Relaxed structures from a DFT study of the aqueous cleavage of the Si-O bond of Si(OSiH3)2(OH)-OSiH3 (a cluster model of SiO2) by water; 3 further explicit waters

They can include metastable forms and fragments. Learned potentials proposed many of the starting structures.

The reactants' complex (18 H, 8 O and 4 Si atoms, singlet), relaxed in B3LYP-D4 in a continuum of water:
30
pbc="F F F"
O 1.096 1.236 0.386
Si 0.225 0.03 1.039
O 1.095 -0.802 2.122
Si 1.199 -1.586 3.569
O -0.267 -0.999 -0.134
Si 0.043 -2.523 -0.713
O -1.067 0.682 1.756
Si -2.665 1.086 1.723
O -0.546 2.999 -1.06
O 0.845 -0.034 -3.496
O 2.682 0.572 -1.595
O -1.503 0.684 -2.25
H 1.749 0.993 -0.343
H 1.163 -3.047 3.329
H 0.063 -1.19 4.436
H 2.481 -1.212 4.21
H -0.292 -3.525 0.326
H 1.474 -2.64 -1.077
H -0.81 -2.715 -1.905
H -2.804 2.487 1.259
H -3.391 0.179 0.804
H -3.2 0.955 3.097
H 0.069 2.504 -0.474
H -1.259 1.558 -1.861
H -1.166 3.439 -0.458
H 2.047 0.332 -2.321
H 0.954 0.466 -4.319
H 3.172 -0.243 -1.404
H -1.36 0.055 -1.521
H -0.027 0.258 -3.127

The products' complex (18 H, 8 O and 4 Si atoms, singlet), relaxed in B3LYP-D4 in a continuum of water:
30
pbc="F F F"
O -1.344 -1.03 -0.849
Si -1.204 0.492 -0.281
O -2.599 1.248 -0.599
Si -4.144 1.632 -0.183
O -0.912 0.435 1.318
Si -0.502 1.155 2.739
O 0.914 -2.309 -0.085
Si 1.255 -2.389 1.537
O 0.976 0.209 -3.4
O 2.635 -1.089 -1.698
O -0.02 1.332 -1.032
O 2.459 1.155 -0.097
H -0.573 -1.613 -0.639
H -5.079 0.675 -0.822
H -4.428 3.003 -0.664
H -4.298 1.571 1.29
H 0.858 1.736 2.636
H -0.528 0.124 3.8
H -1.476 2.228 3.054
H 1.8 -1.099 2.029
H -0.02 -2.7 2.219
H 2.248 -3.458 1.814
H 0.312 -0.356 -3.821
H 2.476 0.915 0.843
H 2.094 -0.697 -2.433
H 0.898 1.31 -0.631
H 3.39 -1.535 -2.11
H 0.504 0.65 -2.657
H 2.704 0.332 -0.579
H 1.603 -1.928 -0.7

An intermediate (18 H, 8 O and 4 Si atoms, singlet), relaxed in B3LYP-D4 in a continuum of water:
30
pbc="F F F"
O -0.009 0.394 1.425
Si 0.141 -0.164 -0.434
O 1.76 -0.351 -0.147
Si 2.832 -0.746 1.032
O 0.238 -0.653 -2.082
Si 1.46 -1.258 -2.984
O -0.919 -1.357 0.015
Si -1.688 -2.537 -0.841
O 1.093 2.757 1.962
O -0.448 1.364 -0.798
O -2.812 2.298 0.271
O -2.487 0.567 2.344
H -0.94 0.395 1.801
H 2.321 -1.867 1.858
H 4.09 -1.16 0.367
H 3.11 0.418 1.909
H 2.539 -0.258 -3.202
H 0.9 -1.634 -4.308
H 2.065 -2.471 -2.374
H -2.573 -1.962 -1.883
H -0.725 -3.471 -1.474
H -2.517 -3.29 0.13
H 1.065 3.333 1.181
H 2.038 2.615 2.129
H 0.387 1.289 1.629
H -0.495 1.511 -1.755
H -2.704 3.224 0.533
H -1.946 2.037 -0.126
H -2.758 1.209 1.639
H -3.016 -0.23 2.182

An intermediate (18 H, 8 O and 4 Si atoms, singlet), relaxed in B3LYP-D4 in a continuum of water:
30
pbc="F F F"
O 0.556 -1.394 -0.104
Si -0.399 -0.069 0.339
O -2.06 -0.19 0.173
Si -3.252 -0.725 1.171
O -0.433 -0.611 1.999
Si -0.09 0.055 3.444
O -0.312 0.487 -1.385
Si -1.542 0.5 -2.481
O 2.346 -1.716 -2.082
O 0.303 1.398 0.814
O 2.081 0.829 -2.114
O 3.037 1.527 0.201
H 0.759 -1.952 0.661
H -3.35 0.088 2.408
H -3.067 -2.151 1.537
H -4.524 -0.591 0.418
H 1.357 0.374 3.588
H -0.446 -0.929 4.501
H -0.862 1.3 3.703
H -0.932 0.914 -3.774
H -2.154 -0.837 -2.673
H -2.601 1.482 -2.144
H 3.61 0.846 0.588
H 1.962 -2.165 -2.851
H 0.259 2.075 0.122
H 2.554 1.13 -1.262
H 1.638 -1.722 -1.382
H 2.319 -0.162 -2.227
H 1.068 0.77 -1.855
H 2.175 1.44 0.668

An intermediate (18 H, 8 O and 4 Si atoms, singlet), relaxed in B3LYP-D4 in a continuum of water:
30
pbc="F F F"
O 0.624 -1.192 -0.972
Si -0.041 0.278 -0.546
O 0.656 1.135 -1.833
Si 1.518 0.801 -3.182
O -1.624 0.579 -0.913
Si -2.405 1.456 -2.072
O -0.874 -0.725 0.993
Si -2.502 -0.658 1.401
O 1.079 0.946 3.372
O 0.863 -1.683 2.598
O 0.663 1.186 0.664
O 2.88 -1.741 0.694
H 0.213 -1.969 -0.567
H 0.822 -0.187 -4.047
H 2.864 0.267 -2.847
H 1.683 2.064 -3.943
H -2.061 2.894 -1.967
H -3.856 1.277 -1.832
H -2.064 0.963 -3.427
H -2.606 -1.413 2.673
H -3.327 -1.318 0.369
H -2.936 0.737 1.622
H 0.305 1.26 3.864
H 1.029 -0.831 3.07
H 1.645 -1.793 2.003
H -0.206 -1.156 1.655
H 0.864 1.106 2.422
H 1.257 1.867 0.314
H 2.252 -1.559 -0.035
H 3.288 -2.591 0.468
